Relaxed structures: P63/mmc Ti3AlC2(0001) on Fm-3m TiC(100)

8 cells of Ti3AlC2(0001) on 7 of TiC(100), with [11-20] along [011]; the film is strained by +0.8% and −0.3% in the plane and +0.0% along its normal. The learned potential PET-MAD placed the film on the substrate, for up to three pairs of terminations. DFT then relaxed up to 6 Å on each side of the interface, with the rest of the substrate held and the rest of the film rigid, and the same atoms of each slab alone.

The interface (16 Al, 74 C and 90 Ti atoms), relaxed in r2SCAN+rVV10:
180
Lattice="3.0589 0 0 0 21.4123 0 0 0 43.2" pbc="T T F"
C 3.058 0 6.961
C 3.058 3.059 6.961
C 3.058 6.118 6.961
C 3.058 9.177 6.961
C 3.058 12.236 6.961
C 3.058 15.294 6.961
C 3.058 18.353 6.961
Ti 1.528 1.53 7.061
Ti 1.528 4.589 7.061
Ti 1.528 7.648 7.061
Ti 1.528 10.707 7.061
Ti 1.528 13.766 7.061
Ti 1.528 16.825 7.061
Ti 1.528 19.884 7.061
C 1.528 1.529 9.134
C 1.528 4.588 9.134
C 1.528 7.647 9.134
C 1.528 10.706 9.134
C 1.528 13.764 9.134
C 1.528 16.823 9.134
C 1.528 19.882 9.134
Ti 3.058 0.002 9.151
Ti 3.058 3.061 9.151
Ti 3.058 6.12 9.151
Ti 3.058 9.178 9.151
Ti 3.058 12.237 9.151
Ti 3.058 15.296 9.151
Ti 3.058 18.355 9.151
C 3.059 -0.001 11.287
Ti 1.528 1.532 11.295
C 3.059 3.058 11.287
Ti 1.528 4.591 11.295
C 3.059 6.117 11.287
Ti 1.528 7.649 11.295
C 3.059 9.176 11.287
Ti 1.528 10.708 11.295
C 3.059 12.235 11.287
Ti 1.528 13.767 11.295
C 3.059 15.294 11.287
Ti 1.528 16.826 11.295
C 3.059 18.353 11.287
Ti 1.528 19.885 11.295
Ti 3.058 0.011 13.414
C 1.529 1.53 13.444
Ti 3.058 3.051 13.421
Ti 3.058 6.12 13.422
Ti 3.058 9.176 13.448
Ti 3.058 12.232 13.448
Ti 3.058 15.304 13.441
Ti 3.058 18.351 13.424
C 1.529 4.586 13.454
C 1.529 7.647 13.458
C 1.529 10.715 13.504
C 1.529 13.759 13.502
C 1.529 16.826 13.457
C 1.529 19.889 13.454
Ti 1.529 4.566 15.521
Ti 1.529 19.907 15.513
C 0 0.001 15.61
Ti 1.529 1.53 15.553
C 0 3.059 15.611
C 0 6.078 15.603
Ti 1.529 7.612 15.566
Ti 1.529 10.705 15.609
Ti 1.529 13.77 15.575
Ti 1.529 16.86 15.57
C 0 18.399 15.607
C 0 9.167 15.652
C 0 12.243 15.748
C 3.059 15.304 15.651
Ti 0 0.055 17.649
Ti 0 3.014 17.645
Ti 0 6.055 17.642
Ti 0 18.416 17.64
Ti 0 9.036 17.659
Ti 3.059 15.451 17.662
C 1.53 1.533 17.796
C 1.529 7.558 17.813
Ti 0 12.22 17.839
C 1.529 16.914 17.8
C 1.53 4.554 18.114
C 1.53 19.905 18.162
C 1.53 10.657 18.27
C 1.53 13.816 18.429
Ti 1.531 1.48 19.98
Ti 0.001 4.378 20.025
Ti 1.531 6.986 19.971
Ti 1.531 17.445 20.007
Ti 0.001 20.189 20.031
Ti 0.002 9.84 20.098
Ti 0.002 14.689 20.098
Ti 1.531 12.267 20.151
C 0.001 2.472 20.994
C 0.001 7.901 21.047
C 1.531 5.187 21.141
C 1.531 15.732 21.137
C 0.001 18.408 21.065
C 1.531 21.126 21.117
C 1.531 10.514 21.264
C 0.001 13.1 21.273
Ti 0.001 0.629 22.391
Ti 1.531 3.341 22.376
Ti 0.001 6.041 22.403
Ti 1.531 8.7 22.402
Ti 0.001 16.667 22.399
Ti 1.531 19.349 22.401
Ti 0.001 11.367 22.492
Ti 1.531 14.028 22.476
C 1.531 1.542 23.677
C 0.001 4.227 23.678
C 1.531 6.906 23.699
C 0.001 9.565 23.727
C 0.001 14.924 23.73
C 1.531 17.588 23.696
C 0.001 20.268 23.685
C 1.531 12.247 23.761
Ti 0.001 2.435 24.78
Ti 1.531 5.111 24.78
Ti 0.001 7.788 24.78
Ti 1.531 10.464 24.78
Ti 0.001 13.141 24.78
Ti 1.531 15.818 24.78
Ti 0.001 18.494 24.78
Ti 1.531 21.171 24.78
Al 0.006 0.653 27.061
Al 1.535 3.33 27.061
Al 0.006 6.006 27.061
Al 1.535 8.683 27.061
Al 0.006 11.36 27.061
Al 1.535 14.036 27.061
Al 0.006 16.713 27.061
Al 1.535 19.389 27.061
Ti 0.01 2.436 29.343
Ti 1.54 5.112 29.343
Ti 0.01 7.789 29.343
Ti 1.54 10.465 29.343
Ti 0.01 13.142 29.343
Ti 1.54 15.818 29.343
Ti 0.01 18.495 29.343
Ti 1.54 21.171 29.343
C 1.539 1.542 30.419
C 0.01 4.218 30.419
C 1.539 6.895 30.419
C 0.01 9.571 30.419
C 1.539 12.248 30.419
C 0.01 14.924 30.419
C 1.539 17.601 30.419
C 0.01 20.277 30.419
Ti 0.009 0.651 31.707
Ti 1.538 3.327 31.707
Ti 0.009 6.004 31.707
Ti 1.538 8.68 31.707
Ti 0.009 11.357 31.707
Ti 1.538 14.034 31.707
Ti 0.009 16.71 31.707
Ti 1.538 19.387 31.707
C 0.009 2.434 32.987
C 1.539 5.11 32.987
C 0.009 7.787 32.987
C 1.539 10.463 32.987
C 0.009 13.14 32.987
C 1.539 15.816 32.987
C 0.009 18.493 32.987
C 1.539 21.169 32.987
Ti 1.539 1.542 34.07
Ti 0.009 4.218 34.07
Ti 1.539 6.895 34.07
Ti 0.009 9.571 34.07
Ti 1.539 12.248 34.07
Ti 0.009 14.924 34.07
Ti 1.539 17.601 34.07
Ti 0.009 20.277 34.07
Al 0.016 0.643 36.308
Al 1.546 3.32 36.308
Al 0.016 5.997 36.308
Al 1.546 8.673 36.308
Al 0.016 11.35 36.308
Al 1.546 14.026 36.308
Al 0.016 16.703 36.308
Al 1.546 19.379 36.308

The strained slab of P63/mmc Ti3AlC2(0001) alone (16 Al, 32 C and 48 Ti atoms), relaxed in r2SCAN+rVV10:
96
Lattice="3.0589 0 0 0 21.4123 0 0 0 30.24" pbc="T T F"
Ti 1.533 1.542 7.016
Ti 0.004 4.218 7.015
Ti 1.533 6.894 7.016
Ti 0.003 9.571 7.016
Ti 1.533 12.248 7.015
Ti 0.003 14.924 7.016
Ti 1.533 17.601 7.016
Ti 0.003 20.277 7.016
C 0.004 2.435 8.03
C 1.533 5.111 8.03
C 0.004 7.788 8.029
C 1.533 10.465 8.03
C 0.003 13.141 8.029
C 1.533 15.818 8.03
C 0.004 18.494 8.029
C 1.533 21.171 8.029
Ti 0.003 0.65 9.357
Ti 1.533 3.327 9.357
Ti 0.004 6.003 9.357
Ti 1.533 8.68 9.357
Ti 0.003 11.357 9.357
Ti 1.533 14.033 9.357
Ti 0.003 16.71 9.357
Ti 1.533 19.386 9.357
C 1.533 1.543 10.634
C 0.004 4.22 10.634
C 1.533 6.896 10.634
C 0.004 9.572 10.634
C 1.533 12.249 10.634
C 0.004 14.926 10.634
C 1.533 17.602 10.634
C 0.004 20.279 10.634
Ti 0.004 2.438 11.704
Ti 1.533 5.114 11.704
Ti 0.004 7.791 11.704
Ti 1.533 10.467 11.704
Ti 0.004 13.144 11.704
Ti 1.533 15.82 11.704
Ti 0.004 18.497 11.704
Ti 1.533 21.173 11.704
Al 0.008 0.656 13.985
Al 1.538 3.333 13.985
Al 0.008 6.009 13.985
Al 1.538 8.686 13.985
Al 0.008 11.362 13.985
Al 1.538 14.039 13.985
Al 0.008 16.715 13.985
Al 1.538 19.392 13.985
Ti 0.013 2.438 16.266
Ti 1.542 5.115 16.266
Ti 0.013 7.791 16.266
Ti 1.542 10.468 16.266
Ti 0.013 13.144 16.266
Ti 1.542 15.821 16.266
Ti 0.013 18.497 16.266
Ti 1.542 21.174 16.266
C 1.542 1.544 17.342
C 0.012 4.221 17.342
C 1.542 6.897 17.342
C 0.012 9.574 17.342
C 1.542 12.25 17.342
C 0.012 14.927 17.342
C 1.542 17.604 17.342
C 0.012 20.28 17.342
Ti 0.011 0.653 18.63
Ti 1.54 3.33 18.63
Ti 0.011 6.007 18.63
Ti 1.54 8.683 18.63
Ti 0.011 11.36 18.63
Ti 1.54 14.036 18.63
Ti 0.011 16.713 18.63
Ti 1.54 19.389 18.63
C 0.012 2.436 19.911
C 1.541 5.113 19.911
C 0.012 7.79 19.911
C 1.541 10.466 19.911
C 0.012 13.143 19.911
C 1.541 15.819 19.911
C 0.012 18.496 19.911
C 1.541 21.172 19.911
Ti 1.541 1.544 20.994
Ti 0.011 4.221 20.994
Ti 1.541 6.897 20.994
Ti 0.011 9.574 20.994
Ti 1.541 12.25 20.994
Ti 0.011 14.927 20.994
Ti 1.541 17.604 20.994
Ti 0.011 20.28 20.994
Al 0.018 0.646 23.231
Al 1.548 3.323 23.231
Al 0.018 5.999 23.231
Al 1.548 8.676 23.231
Al 0.018 11.352 23.231
Al 1.548 14.029 23.231
Al 0.018 16.706 23.231
Al 1.548 19.382 23.231
